HfTa3O6 (R-3)

This crystal was modelled from HfNb3O6 (R-3; itself a constructed crystal) by replacing Nb by Ta.

VASP relaxed the cell in r2SCAN, with PBE PAW potentials (O, Hf_pv, Ta_pv), a 520 eV cutoff, Gaussian smearing of 0.1 eV. That geometry also served for the hybrid HSE06 (VASP). A copy was also relaxed with PBEsol (Quantum ESPRESSO) and the machine-learned potential PET-OMat-S.

Computing times, on virtual CPUs of a shared Intel Xeon server
Method | k-points | One run
r2SCAN (VASP) | 5×5×5 | not given
r2SCAN (GPAW) | 5×5×5 | 32 min on 8 CPUs
PBEsol (Quantum ESPRESSO) | 5×5×5 | not given
OFR2 (VASP) | 5×5×5 | not given
HSE06 (VASP) | 3×3×3 | not given
PET-OMat-S | n/a | under 1 s on 1 CPU
One run is the wall time to compute the 20-atom cell from scratch, at fixed geometry with those k-points, plus any analysis of its bands, orbitals and charges, which differs between methods. Semilocal runs correct the energies, forces and stresses of HSE06 (VASP) for a coarse k-mesh, and a single run's time leaves them out.

The HSE06 k-mesh is coarse, which can put its gap about 0.05 eV off.

{"space_group": "R-3 (No. 148, hexagonal axes)", "abc_angstrom": [8.131, 8.131, 14.553], "angles": [90, 90, 120], "sites": [["O", "18f", 0.4616, 0.1505, 0.0067], ["O", "18f", 0.087, 0.25, 0.1637], ["Ta", "18f", 0.0216, 0.2094, 0.4231], ["Hf", "6c", 0, 0, 0.2243]]}

Hf has 6 O at 1.99 to 2.17 Å; Ta has 5 O at 2.04 to 2.29 Å.

At 0 K, PET-OMat-S finds no imaginary vibration at the zone centre.

Band gap (eV): r2SCAN gives 1.38, HSE06 gives 2.08, PBEsol gives 1.07
Formation energy (eV/atom): r2SCAN gives −2.939, PBEsol gives −2.744
Volume per atom (Å³): r2SCAN gives 13.89, PBEsol gives 13.70, PET-OMat-S gives 14.18
Bulk modulus (GPa): PET-OMat-S gives 137
Harmonic-mean electron mass (m_e): PBEsol gives 2.736
Harmonic-mean hole mass (m_e): r2SCAN gives 3.04, PBEsol gives 2.66

In r2SCAN the gap is indirect; the valence edge is mainly Ta d; the conduction edge is mainly Ta d.